Relaxed structures from a DFT study of an adlayer of NO on Al-terminated RuAl(100)

They can include metastable forms and reference structures, such as a clean host or a free molecule. Learned potentials proposed many of the starting structures, and made any amorphous part.

A slab (Al48N6O6Ru36), relaxed in rev-vdW-DF2 with the first 48 atoms held:
96
Lattice="10.7907 0 0 -4.1503 9.9606 0 0 0 25" pbc="T T F"
Al 0 0 6
Al 4.15 0.83 6
Al 8.3 1.66 6
Al 1.66 2.49 6
Al 5.81 3.32 6
Al -0.83 4.15 6
Al 3.32 4.98 6
Al 7.471 5.81 6
Al 0.83 6.64 6
Al 4.98 7.471 6
Al -1.66 8.3 6
Al 2.49 9.131 6
Ru 2.075 0.415 7.496
Ru 6.225 1.245 7.496
Ru -0.415 2.075 7.496
Ru 3.735 2.905 7.496
Ru 7.886 3.735 7.496
Ru 1.245 4.565 7.496
Ru 5.395 5.395 7.496
Ru -1.245 6.225 7.496
Ru 2.905 7.056 7.496
Ru 7.055 7.886 7.496
Ru 0.415 8.716 7.496
Ru 4.565 9.546 7.496
Al 0 0 8.993
Al 4.15 0.83 8.993
Al 8.3 1.66 8.993
Al 1.66 2.49 8.993
Al 5.81 3.32 8.993
Al -0.83 4.15 8.993
Al 3.32 4.98 8.993
Al 7.471 5.81 8.993
Al 0.83 6.64 8.993
Al 4.98 7.471 8.993
Al -1.66 8.3 8.993
Al 2.49 9.131 8.993
Ru 2.075 0.415 10.489
Ru 6.225 1.245 10.489
Ru -0.415 2.075 10.489
Ru 3.735 2.905 10.489
Ru 7.886 3.735 10.489
Ru 1.245 4.565 10.489
Ru 5.395 5.395 10.489
Ru -1.245 6.225 10.489
Ru 2.905 7.056 10.489
Ru 7.055 7.886 10.489
Ru 0.415 8.716 10.489
Ru 4.565 9.546 10.489
Al 4.983 7.499 11.929
Al 2.497 9.122 11.949
Al 10.75 0.035 11.985
Al 4.191 0.799 11.985
Al 8.309 1.651 11.971
Al 1.632 2.514 11.992
Al 5.801 3.288 11.981
Al -0.835 4.152 11.961
Al 3.289 4.963 11.988
Al 7.486 5.824 11.954
Al 0.855 6.643 11.986
Al -1.614 8.303 11.978
Ru 5.411 5.442 13.347
Ru 6.284 1.243 13.447
Ru -1.281 6.216 13.416
Ru 7.059 7.93 13.448
Ru 2.075 0.401 13.504
Ru -0.456 2.106 13.536
Ru 3.716 2.809 13.545
Ru 7.82 3.772 13.515
Ru 3.02 7.044 13.474
Ru 0.493 8.692 13.52
Ru 4.516 9.476 13.483
Ru 1.227 4.644 13.592
Al 1.447 2.629 14.921
Al -0.884 4.182 14.869
Al 10.583 0.211 15.034
Al 8.344 1.672 15.038
Al 5.976 3.32 15.047
Al 3.174 4.964 15.007
Al -1.357 8.165 15.039
Al 4.434 0.586 15.071
N 2.902 1.559 15.069
Al 7.434 5.83 15.064
Al 0.841 6.7 15.098
N -2.942 9.048 15.05
Al 2.437 9.004 15.339
Al 5.054 7.419 15.351
O 4.382 3.818 15.548
N 6.532 1.608 15.612
N -1.533 5.799 15.602
N 3.315 6.718 15.597
N 4.352 9.198 15.587
O 6.211 6.407 16.165
O 9.193 0.425 16.276
O -0.693 6.894 16.266
O 2.154 7.394 16.3
O 5.802 0.463 16.355

A slab (Al48N6O6Ru36), relaxed in rev-vdW-DF2 with the first 48 atoms held:
96
Lattice="10.7907 0 0 -4.1503 9.9606 0 0 0 25" pbc="T T F"
Al 0 0 6
Al 4.15 0.83 6
Al 8.3 1.66 6
Al 1.66 2.49 6
Al 5.81 3.32 6
Al -0.83 4.15 6
Al 3.32 4.98 6
Al 7.471 5.81 6
Al 0.83 6.64 6
Al 4.98 7.471 6
Al -1.66 8.3 6
Al 2.49 9.131 6
Ru 2.075 0.415 7.496
Ru 6.225 1.245 7.496
Ru -0.415 2.075 7.496
Ru 3.735 2.905 7.496
Ru 7.886 3.735 7.496
Ru 1.245 4.565 7.496
Ru 5.395 5.395 7.496
Ru -1.245 6.225 7.496
Ru 2.905 7.056 7.496
Ru 7.055 7.886 7.496
Ru 0.415 8.716 7.496
Ru 4.565 9.546 7.496
Al 0 0 8.993
Al 4.15 0.83 8.993
Al 8.3 1.66 8.993
Al 1.66 2.49 8.993
Al 5.81 3.32 8.993
Al -0.83 4.15 8.993
Al 3.32 4.98 8.993
Al 7.471 5.81 8.993
Al 0.83 6.64 8.993
Al 4.98 7.471 8.993
Al -1.66 8.3 8.993
Al 2.49 9.131 8.993
Ru 2.075 0.415 10.489
Ru 6.225 1.245 10.489
Ru -0.415 2.075 10.489
Ru 3.735 2.905 10.489
Ru 7.886 3.735 10.489
Ru 1.245 4.565 10.489
Ru 5.395 5.395 10.489
Ru -1.245 6.225 10.489
Ru 2.905 7.056 10.489
Ru 7.055 7.886 10.489
Ru 0.415 8.716 10.489
Ru 4.565 9.546 10.489
Al 3.295 4.942 11.942
Al 5.013 7.498 11.943
Al 2.5 9.202 11.912
Al 10.744 0.024 11.983
Al 4.178 0.776 11.975
Al 8.281 1.657 11.981
Al 1.619 2.493 11.974
Al 5.824 3.31 11.978
Al -0.848 4.171 11.999
Al 7.509 5.834 12.026
Al 0.789 6.592 11.951
Al -1.597 8.292 12.002
Ru 3.723 2.842 13.439
Ru 1.296 4.569 13.444
Ru 5.322 5.416 13.42
Ru 2.87 7.091 13.399
Ru 2.088 0.43 13.507
Ru 6.228 1.29 13.452
Ru -0.487 2.079 13.494
Ru 7.084 7.984 13.461
Ru 0.598 8.646 13.528
Ru 4.458 9.433 13.493
Ru 7.791 3.774 13.627
Ru -1.186 6.21 13.639
N 3.981 6.252 14.812
Al -0.861 4.114 14.927
Al -1.411 8.212 14.924
Al 10.532 0.208 15.021
Al 8.316 1.617 15.03
Al 1.331 2.579 15.037
Al 7.516 5.874 15.003
Al 4.393 0.64 15.055
N 2.93 1.727 15.07
N -2.919 9.176 15.108
Al 5.867 3.35 15.246
Al 0.902 6.532 15.196
Al 3.458 4.591 15.438
Al 5.315 7.401 15.392
N 6.501 1.589 15.561
N 1.565 4.764 15.579
N 4.285 9.032 15.608
Al 2.368 8.885 15.656
O 0.558 3.795 16.247
O 9.122 0.308 16.259
O 5.754 0.48 16.348
O 6.593 6.616 16.288
O 4.685 3.859 16.404
O 1.534 7.585 16.433

A slab (Al48N6O6Ru36), relaxed in rev-vdW-DF2 with the first 48 atoms held:
96
Lattice="10.7907 0 0 -4.1503 9.9606 0 0 0 25" pbc="T T F"
Al 0 0 6
Al 4.15 0.83 6
Al 8.3 1.66 6
Al 1.66 2.49 6
Al 5.81 3.32 6
Al -0.83 4.15 6
Al 3.32 4.98 6
Al 7.471 5.81 6
Al 0.83 6.64 6
Al 4.98 7.471 6
Al -1.66 8.3 6
Al 2.49 9.131 6
Ru 2.075 0.415 7.496
Ru 6.225 1.245 7.496
Ru -0.415 2.075 7.496
Ru 3.735 2.905 7.496
Ru 7.886 3.735 7.496
Ru 1.245 4.565 7.496
Ru 5.395 5.395 7.496
Ru -1.245 6.225 7.496
Ru 2.905 7.056 7.496
Ru 7.055 7.886 7.496
Ru 0.415 8.716 7.496
Ru 4.565 9.546 7.496
Al 0 0 8.993
Al 4.15 0.83 8.993
Al 8.3 1.66 8.993
Al 1.66 2.49 8.993
Al 5.81 3.32 8.993
Al -0.83 4.15 8.993
Al 3.32 4.98 8.993
Al 7.471 5.81 8.993
Al 0.83 6.64 8.993
Al 4.98 7.471 8.993
Al -1.66 8.3 8.993
Al 2.49 9.131 8.993
Ru 2.075 0.415 10.489
Ru 6.225 1.245 10.489
Ru -0.415 2.075 10.489
Ru 3.735 2.905 10.489
Ru 7.886 3.735 10.489
Ru 1.245 4.565 10.489
Ru 5.395 5.395 10.489
Ru -1.245 6.225 10.489
Ru 2.905 7.056 10.489
Ru 7.055 7.886 10.489
Ru 0.415 8.716 10.489
Ru 4.565 9.546 10.489
Al 8.292 1.691 11.928
Al 1.71 2.403 11.889
Al 5.851 3.388 11.949
Al -0.87 4.191 11.865
Al 3.345 5.023 11.909
Al 0.023 0.011 11.991
Al 4.129 0.769 11.964
Al 7.419 5.841 12.01
Al 0.846 6.603 11.995
Al 4.993 7.473 11.989
Al -1.686 8.274 11.988
Al 2.478 9.114 11.994
Ru 6.17 1.33 13.437
Ru -0.36 2.246 13.42
Ru 3.786 2.943 13.393
Ru 1.284 4.334 13.387
Ru 7.977 3.747 13.453
Ru 5.317 5.317 13.531
Ru 2.988 7.045 13.453
Ru 0.442 8.665 13.547
Ru 2.048 0.462 13.596
Ru -1.276 6.063 13.59
Ru 6.938 7.917 13.553
Ru 4.525 9.757 13.556
Al -1.67 8.254 14.7
N 2.639 3.849 14.759
Al 0.755 6.596 14.772
N 7.226 0.438 14.941
Al 4.163 0.706 14.87
N 9.576 1.231 14.892
Al 0.196 0.094 15.139
Al 7.399 5.611 15.078
N -1.807 4.57 15.164
Al 2.368 8.76 15.155
Al 7.959 2.08 15.397
Al 5.221 7.342 15.455
Al 2.13 2.236 15.591
N 4.928 4.908 15.601
Al 3.01 5.482 15.622
Al -0.003 4.153 15.713
N 3.395 7.326 15.735
Al 5.306 3.048 15.782
O 6.499 8.498 15.897
O 3.914 1.9 16.245
O 1.133 5.583 16.202
O 5.983 5.847 16.323
O 0.704 2.737 16.487
O 6.849 2.814 16.52

A slab (Al48N6O6Ru36), relaxed in rev-vdW-DF2 with the first 48 atoms held:
96
Lattice="10.7907 0 0 -4.1503 9.9606 0 0 0 25" pbc="T T F"
Al 0 0 6
Al 4.15 0.83 6
Al 8.3 1.66 6
Al 1.66 2.49 6
Al 5.81 3.32 6
Al -0.83 4.15 6
Al 3.32 4.98 6
Al 7.471 5.81 6
Al 0.83 6.64 6
Al 4.98 7.471 6
Al -1.66 8.3 6
Al 2.49 9.131 6
Ru 2.075 0.415 7.496
Ru 6.225 1.245 7.496
Ru -0.415 2.075 7.496
Ru 3.735 2.905 7.496
Ru 7.886 3.735 7.496
Ru 1.245 4.565 7.496
Ru 5.395 5.395 7.496
Ru -1.245 6.225 7.496
Ru 2.905 7.056 7.496
Ru 7.055 7.886 7.496
Ru 0.415 8.716 7.496
Ru 4.565 9.546 7.496
Al 0 0 8.993
Al 4.15 0.83 8.993
Al 8.3 1.66 8.993
Al 1.66 2.49 8.993
Al 5.81 3.32 8.993
Al -0.83 4.15 8.993
Al 3.32 4.98 8.993
Al 7.471 5.81 8.993
Al 0.83 6.64 8.993
Al 4.98 7.471 8.993
Al -1.66 8.3 8.993
Al 2.49 9.131 8.993
Ru 2.075 0.415 10.489
Ru 6.225 1.245 10.489
Ru -0.415 2.075 10.489
Ru 3.735 2.905 10.489
Ru 7.886 3.735 10.489
Ru 1.245 4.565 10.489
Ru 5.395 5.395 10.489
Ru -1.245 6.225 10.489
Ru 2.905 7.056 10.489
Ru 7.055 7.886 10.489
Ru 0.415 8.716 10.489
Ru 4.565 9.546 10.489
Al 10.777 0.004 11.961
Al 4.164 0.825 11.962
Al 8.309 1.65 11.961
Al 1.65 2.501 11.962
Al 5.797 3.324 11.961
Al -0.816 4.145 11.962
Al 3.329 4.97 11.961
Al 7.46 5.821 11.962
Al 0.817 6.644 11.961
Al 4.994 7.465 11.962
Al -1.651 8.29 11.961
Al 2.48 9.141 11.962
Ru -0.416 2.074 13.441
Ru 5.394 5.394 13.441
Ru 0.414 8.714 13.441
Ru 2.075 0.415 13.506
Ru 6.268 1.308 13.477
Ru 3.693 2.843 13.478
Ru 7.885 3.735 13.506
Ru 1.288 4.628 13.478
Ru -1.287 6.163 13.479
Ru 2.905 7.056 13.507
Ru 7.098 7.949 13.479
Ru 4.523 9.483 13.478
N 2.885 1.631 15.019
N 7.076 2.52 15.019
N 8.694 4.949 15.019
N 2.096 5.841 15.02
N 3.714 8.271 15.019
N -2.883 9.162 15.019
Al 10.561 0.152 15.171
Al 4.375 0.672 15.168
Al 8.533 1.512 15.173
Al 1.424 2.635 15.169
Al 5.583 3.474 15.172
Al -0.603 3.995 15.167
Al 3.55 4.827 15.172
Al 7.236 5.958 15.168
Al 0.604 6.797 15.172
Al 5.204 7.31 15.168
Al -1.429 8.15 15.172
Al 2.257 9.28 15.169
O 5.5 0.16 16.388
O 9.444 0.676 16.392
O 0.52 3.48 16.387
O 4.464 3.996 16.393
O 6.331 6.801 16.387
O -0.518 7.314 16.392

A slab (Al48N6O6Ru36), relaxed in rev-vdW-DF2 with the first 48 atoms held:
96
Lattice="10.7907 0 0 -4.1503 9.9606 0 0 0 25" pbc="T T F"
Al 0 0 6
Al 4.15 0.83 6
Al 8.3 1.66 6
Al 1.66 2.49 6
Al 5.81 3.32 6
Al -0.83 4.15 6
Al 3.32 4.98 6
Al 7.471 5.81 6
Al 0.83 6.64 6
Al 4.98 7.471 6
Al -1.66 8.3 6
Al 2.49 9.131 6
Ru 2.075 0.415 7.496
Ru 6.225 1.245 7.496
Ru -0.415 2.075 7.496
Ru 3.735 2.905 7.496
Ru 7.886 3.735 7.496
Ru 1.245 4.565 7.496
Ru 5.395 5.395 7.496
Ru -1.245 6.225 7.496
Ru 2.905 7.056 7.496
Ru 7.055 7.886 7.496
Ru 0.415 8.716 7.496
Ru 4.565 9.546 7.496
Al 0 0 8.993
Al 4.15 0.83 8.993
Al 8.3 1.66 8.993
Al 1.66 2.49 8.993
Al 5.81 3.32 8.993
Al -0.83 4.15 8.993
Al 3.32 4.98 8.993
Al 7.471 5.81 8.993
Al 0.83 6.64 8.993
Al 4.98 7.471 8.993
Al -1.66 8.3 8.993
Al 2.49 9.131 8.993
Ru 2.075 0.415 10.489
Ru 6.225 1.245 10.489
Ru -0.415 2.075 10.489
Ru 3.735 2.905 10.489
Ru 7.886 3.735 10.489
Ru 1.245 4.565 10.489
Ru 5.395 5.395 10.489
Ru -1.245 6.225 10.489
Ru 2.905 7.056 10.489
Ru 7.055 7.886 10.489
Ru 0.415 8.716 10.489
Ru 4.565 9.546 10.489
Al 1.642 2.528 11.944
Al 4.961 7.475 11.937
Al 4.145 0.825 11.958
Al 8.345 1.612 11.976
Al 5.785 3.345 11.976
Al -0.806 4.127 12.001
Al 3.343 4.998 12.008
Al 7.47 5.808 11.969
Al 0.886 6.629 11.973
Al -1.702 8.306 11.974
Al 2.508 9.099 11.972
Al 6.585 9.946 12.001
Ru 2.06 0.436 13.416
Ru 6.222 1.202 13.444
Ru 3.721 2.865 13.402
Ru 7.86 3.683 13.44
Ru -1.245 6.258 13.416
Ru 5.472 5.468 13.545
Ru 2.949 7.077 13.497
Ru 6.997 7.858 13.511
Ru 0.405 8.715 13.468
Ru 4.524 9.495 13.505
Ru -0.373 2.051 13.576
Ru 1.266 4.602 13.572
Al 1.648 2.545 14.875
Al -0.764 4.119 14.949
N 6.969 2.401 14.979
Al 5.543 3.495 15.01
Al 3.316 4.888 15.006
N -0.507 7.489 14.959
Al 4.165 0.803 15.078
Al 8.558 1.569 15.06
Al 1.006 6.511 15.085
Al -1.964 8.542 15.089
Al -0.002 0.116 15.204
Al 7.823 5.572 15.155
N 6.374 6.641 15.203
Al 4.845 7.575 15.22
N 3.407 2.468 15.559
N 3.287 6.655 15.629
Al 2.278 9.03 15.554
N 4.186 9.299 15.62
O 4.13 3.665 16.249
O -1.825 4.758 16.205
O -2.848 9.512 16.244
O 5.225 0.09 16.255
O 9.191 0.385 16.341
O 2.108 7.316 16.36

A slab (Al48N6O6Ru36), relaxed in rev-vdW-DF2 with the first 48 atoms held:
96
Lattice="10.7907 0 0 -4.1503 9.9606 0 0 0 25" pbc="T T F"
Al 0 0 6
Al 4.15 0.83 6
Al 8.3 1.66 6
Al 1.66 2.49 6
Al 5.81 3.32 6
Al -0.83 4.15 6
Al 3.32 4.98 6
Al 7.471 5.81 6
Al 0.83 6.64 6
Al 4.98 7.471 6
Al -1.66 8.3 6
Al 2.49 9.131 6
Ru 2.075 0.415 7.496
Ru 6.225 1.245 7.496
Ru -0.415 2.075 7.496
Ru 3.735 2.905 7.496
Ru 7.886 3.735 7.496
Ru 1.245 4.565 7.496
Ru 5.395 5.395 7.496
Ru -1.245 6.225 7.496
Ru 2.905 7.056 7.496
Ru 7.055 7.886 7.496
Ru 0.415 8.716 7.496
Ru 4.565 9.546 7.496
Al 0 0 8.993
Al 4.15 0.83 8.993
Al 8.3 1.66 8.993
Al 1.66 2.49 8.993
Al 5.81 3.32 8.993
Al -0.83 4.15 8.993
Al 3.32 4.98 8.993
Al 7.471 5.81 8.993
Al 0.83 6.64 8.993
Al 4.98 7.471 8.993
Al -1.66 8.3 8.993
Al 2.49 9.131 8.993
Ru 2.075 0.415 10.489
Ru 6.225 1.245 10.489
Ru -0.415 2.075 10.489
Ru 3.735 2.905 10.489
Ru 7.886 3.735 10.489
Ru 1.245 4.565 10.489
Ru 5.395 5.395 10.489
Ru -1.245 6.225 10.489
Ru 2.905 7.056 10.489
Ru 7.055 7.886 10.489
Ru 0.415 8.716 10.489
Ru 4.565 9.546 10.489
Al 8.312 1.62 11.945
Al -0.799 4.138 11.94
Al 0.817 6.615 11.876
Al 4.972 7.478 11.939
Al 2.5 9.177 11.915
Al 10.753 0.016 11.993
Al 4.162 0.788 11.992
Al 1.642 2.532 11.981
Al 5.797 3.349 11.994
Al 3.326 4.979 12.009
Al 7.484 5.815 11.996
Al -1.655 8.302 11.991
Ru 2.07 0.413 13.448
Ru 6.266 1.23 13.402
Ru 7.94 3.718 13.42
Ru -0.469 2.093 13.529
Ru 1.194 4.668 13.465
Ru -1.192 6.218 13.457
Ru 2.771 7.179 13.496
Ru 7.042 7.9 13.46
Ru 4.526 9.488 13.483
Ru 3.712 2.892 13.554
Ru 0.505 8.477 13.637
Ru 5.42 5.527 13.658
Al 4.231 0.782 14.815
Al 1.603 2.49 14.84
Al 5.817 3.326 14.787
Al 8.315 1.593 15.014
Al 3.24 4.704 15.046
N 3.889 6.371 14.98
N -0.64 7.333 15.087
Al -2.017 8.534 15.15
Al -0.066 0.237 15.162
Al -0.708 3.944 15.233
Al 7.858 5.475 15.188
N 6.635 6.813 15.188
Al 5.056 7.7 15.258
N 6.475 1.724 15.522
N 1.448 4.901 15.628
N 4.175 9.306 15.646
Al 0.95 6.714 15.769
Al 2.267 9.124 15.761
O 5.534 0.728 16.248
O 0.89 3.621 16.24
O -2.919 9.604 16.21
O 9.15 0.465 16.285
O -1.857 4.7 16.319
O 1.775 7.822 16.783

A slab (Al48N8O8Ru36), relaxed in rev-vdW-DF2 with the first 48 atoms held:
100
Lattice="10.7907 0 0 -4.1503 9.9606 0 0 0 25" pbc="T T F"
Al 0 0 6
Al 4.15 0.83 6
Al 8.3 1.66 6
Al 1.66 2.49 6
Al 5.81 3.32 6
Al -0.83 4.15 6
Al 3.32 4.98 6
Al 7.471 5.81 6
Al 0.83 6.64 6
Al 4.98 7.471 6
Al -1.66 8.3 6
Al 2.49 9.131 6
Ru 2.075 0.415 7.496
Ru 6.225 1.245 7.496
Ru -0.415 2.075 7.496
Ru 3.735 2.905 7.496
Ru 7.886 3.735 7.496
Ru 1.245 4.565 7.496
Ru 5.395 5.395 7.496
Ru -1.245 6.225 7.496
Ru 2.905 7.056 7.496
Ru 7.055 7.886 7.496
Ru 0.415 8.716 7.496
Ru 4.565 9.546 7.496
Al 0 0 8.993
Al 4.15 0.83 8.993
Al 8.3 1.66 8.993
Al 1.66 2.49 8.993
Al 5.81 3.32 8.993
Al -0.83 4.15 8.993
Al 3.32 4.98 8.993
Al 7.471 5.81 8.993
Al 0.83 6.64 8.993
Al 4.98 7.471 8.993
Al -1.66 8.3 8.993
Al 2.49 9.131 8.993
Ru 2.075 0.415 10.489
Ru 6.225 1.245 10.489
Ru -0.415 2.075 10.489
Ru 3.735 2.905 10.489
Ru 7.886 3.735 10.489
Ru 1.245 4.565 10.489
Ru 5.395 5.395 10.489
Ru -1.245 6.225 10.489
Ru 2.905 7.056 10.489
Ru 7.055 7.886 10.489
Ru 0.415 8.716 10.489
Ru 4.565 9.546 10.489
Al 4.149 0.834 11.96
Al 8.251 1.677 11.994
Al 1.661 2.485 11.965
Al 5.805 3.319 11.96
Al -0.864 4.144 11.956
Al 3.319 4.983 11.971
Al 7.479 5.803 11.968
Al 0.826 6.669 11.961
Al 5.013 7.439 11.995
Al -1.649 8.295 11.969
Al 2.456 9.172 11.993
Al -4.108 9.944 11.996
Ru 2.132 0.454 13.467
Ru -0.417 2.078 13.485
Ru 3.656 2.955 13.478
Ru 7.897 3.772 13.462
Ru 1.185 4.588 13.457
Ru 5.379 5.327 13.467
Ru -1.177 6.18 13.505
Ru 2.909 7.07 13.486
Ru 7.117 7.845 13.493
Ru 0.386 8.688 13.461
Ru 4.566 9.551 13.482
Ru 6.125 1.312 13.566
N 9.58 0.858 15.013
Al 8.016 1.779 15.037
Al 5.3 7.356 15.041
N 3.733 8.273 15.013
Al 2.27 9.348 15.038
Al -3.923 9.71 15.04
Al 7.45 5.787 15.184
Al -1.653 8.325 15.186
Al 3.29 5.077 15.345
Al 4.225 0.925 15.368
Al 1.551 2.48 15.366
Al 5.751 3.208 15.371
N 3.292 3.196 15.495
N 8.136 4.016 15.548
Al 0.852 6.557 15.534
N 0.245 8.376 15.545
N 2.32 0.731 15.567
Al -0.742 4.15 15.554
N 5.199 5.041 15.564
N -1.664 6.502 15.562
O 7.363 2.949 16.349
O 5.975 6.132 16.314
O 0.936 9.497 16.347
O -2.538 9.553 16.316
O 4.39 2.466 16.395
O 0.292 3.055 16.394
O -0.597 5.792 16.405
O 2.281 6.047 16.354

A slab (Al48N8O8Ru36), relaxed in rev-vdW-DF2 with the first 48 atoms held:
100
Lattice="10.7907 0 0 -4.1503 9.9606 0 0 0 25" pbc="T T F"
Al 0 0 6
Al 4.15 0.83 6
Al 8.3 1.66 6
Al 1.66 2.49 6
Al 5.81 3.32 6
Al -0.83 4.15 6
Al 3.32 4.98 6
Al 7.471 5.81 6
Al 0.83 6.64 6
Al 4.98 7.471 6
Al -1.66 8.3 6
Al 2.49 9.131 6
Ru 2.075 0.415 7.496
Ru 6.225 1.245 7.496
Ru -0.415 2.075 7.496
Ru 3.735 2.905 7.496
Ru 7.886 3.735 7.496
Ru 1.245 4.565 7.496
Ru 5.395 5.395 7.496
Ru -1.245 6.225 7.496
Ru 2.905 7.056 7.496
Ru 7.055 7.886 7.496
Ru 0.415 8.716 7.496
Ru 4.565 9.546 7.496
Al 0 0 8.993
Al 4.15 0.83 8.993
Al 8.3 1.66 8.993
Al 1.66 2.49 8.993
Al 5.81 3.32 8.993
Al -0.83 4.15 8.993
Al 3.32 4.98 8.993
Al 7.471 5.81 8.993
Al 0.83 6.64 8.993
Al 4.98 7.471 8.993
Al -1.66 8.3 8.993
Al 2.49 9.131 8.993
Ru 2.075 0.415 10.489
Ru 6.225 1.245 10.489
Ru -0.415 2.075 10.489
Ru 3.735 2.905 10.489
Ru 7.886 3.735 10.489
Ru 1.245 4.565 10.489
Ru 5.395 5.395 10.489
Ru -1.245 6.225 10.489
Ru 2.905 7.056 10.489
Ru 7.055 7.886 10.489
Ru 0.415 8.716 10.489
Ru 4.565 9.546 10.489
Al 4.179 0.841 11.994
Al 8.272 1.649 11.993
Al 1.656 2.505 11.979
Al 5.811 3.29 11.993
Al -0.846 4.148 11.996
Al 3.306 4.978 11.979
Al 7.475 5.795 11.996
Al 0.826 6.656 11.995
Al 4.995 7.473 11.979
Al -1.644 8.303 11.996
Al 2.489 9.161 11.994
Al 6.644 9.946 11.979
Ru 2.095 0.451 13.444
Ru -0.435 2.039 13.445
Ru 5.37 5.363 13.445
Ru 2.93 7.088 13.444
Ru 3.715 2.918 13.483
Ru 7.884 3.734 13.475
Ru 1.235 4.572 13.52
Ru 7.066 7.879 13.52
Ru 0.415 8.716 13.475
Ru 4.585 9.533 13.483
Ru 6.226 1.246 13.643
Ru -1.245 6.225 13.57
Al -0.758 4.115 15.049
Al 7.41 5.864 15.049
Al 0.89 6.587 15.049
Al -1.732 8.336 15.049
Al 1.591 2.515 15.187
Al 3.271 5.035 15.188
Al 5.03 7.417 15.187
Al -4.081 9.936 15.187
Al 4.264 0.86 15.379
Al 8.187 1.631 15.38
Al 5.827 3.204 15.38
Al 2.474 9.247 15.379
N 2.316 0.729 15.518
N -0.655 1.761 15.519
N 3.315 3.186 15.546
N 5.198 5.053 15.519
N 3.103 7.398 15.518
N 4.986 9.265 15.546
N 8.184 4.183 15.552
N 0.116 8.268 15.553
O 0.091 2.905 16.261
O 5.967 6.181 16.261
O 2.334 6.27 16.261
O -2.581 9.546 16.261
O 8.034 0.039 16.378
O 4.416 2.451 16.378
O 7.431 3.053 16.369
O 0.87 9.397 16.369

A slab (Al48N8O8Ru36), relaxed in rev-vdW-DF2 with the first 48 atoms held:
100
Lattice="10.7907 0 0 -4.1503 9.9606 0 0 0 25" pbc="T T F"
Al 0 0 6
Al 4.15 0.83 6
Al 8.3 1.66 6
Al 1.66 2.49 6
Al 5.81 3.32 6
Al -0.83 4.15 6
Al 3.32 4.98 6
Al 7.471 5.81 6
Al 0.83 6.64 6
Al 4.98 7.471 6
Al -1.66 8.3 6
Al 2.49 9.131 6
Ru 2.075 0.415 7.496
Ru 6.225 1.245 7.496
Ru -0.415 2.075 7.496
Ru 3.735 2.905 7.496
Ru 7.886 3.735 7.496
Ru 1.245 4.565 7.496
Ru 5.395 5.395 7.496
Ru -1.245 6.225 7.496
Ru 2.905 7.056 7.496
Ru 7.055 7.886 7.496
Ru 0.415 8.716 7.496
Ru 4.565 9.546 7.496
Al 0 0 8.993
Al 4.15 0.83 8.993
Al 8.3 1.66 8.993
Al 1.66 2.49 8.993
Al 5.81 3.32 8.993
Al -0.83 4.15 8.993
Al 3.32 4.98 8.993
Al 7.471 5.81 8.993
Al 0.83 6.64 8.993
Al 4.98 7.471 8.993
Al -1.66 8.3 8.993
Al 2.49 9.131 8.993
Ru 2.075 0.415 10.489
Ru 6.225 1.245 10.489
Ru -0.415 2.075 10.489
Ru 3.735 2.905 10.489
Ru 7.886 3.735 10.489
Ru 1.245 4.565 10.489
Ru 5.395 5.395 10.489
Ru -1.245 6.225 10.489
Ru 2.905 7.056 10.489
Ru 7.055 7.886 10.489
Ru 0.415 8.716 10.489
Ru 4.565 9.546 10.489
Al 8.278 1.592 11.946
Al 1.645 2.518 11.946
Al 3.304 4.974 11.928
Al 0.81 6.626 11.906
Al 4.239 0.785 12.048
Al 5.818 3.304 11.961
Al -0.805 4.208 11.967
Al 7.436 5.836 11.993
Al 5.039 7.498 11.96
Al -1.663 8.319 11.954
Al 2.467 9.21 12.016
Al 6.613 9.902 11.953
Ru 7.874 3.679 13.347
Ru -0.452 2.049 13.366
Ru 3.749 2.925 13.442
Ru 1.302 4.627 13.394
Ru -1.276 6.247 13.445
Ru 2.847 7.1 13.379
Ru 2.065 0.438 13.52
Ru 5.306 5.421 13.492
Ru 7.132 7.934 13.511
Ru 0.363 8.533 13.548
Ru 4.55 9.457 13.482
Ru 6.346 1.362 13.702
N 0.573 0.973 14.746
N 3.906 6.296 14.834
N 2.954 1.887 14.897
N 7.191 2.738 15.053
Al 7.821 5.494 15.105
Al 1.271 2.706 15.2
O -0.528 3.107 15.241
N -0.544 7.014 15.234
Al 5.424 7.292 15.418
N 4.496 8.984 15.441
Al 5.637 3.673 15.453
Al 3.237 4.673 15.462
Al -0.489 4.914 15.454
Al 1.333 6.763 15.478
Al 3.999 0.511 15.566
O 6.15 5.484 15.649
O 5.769 0.534 15.657
N 1.393 4.784 15.675
N 7.065 8.198 15.747
Al -1.862 8.338 15.655
Al 2.7 9.096 15.784
Al 10.202 0.004 15.901
Al 8.749 2.701 16.133
O 8.777 4.63 16.432
O 4.27 3.74 16.51
O -1.104 9.534 16.64
O 2.034 7.785 16.669
O 9.368 1.252 16.866
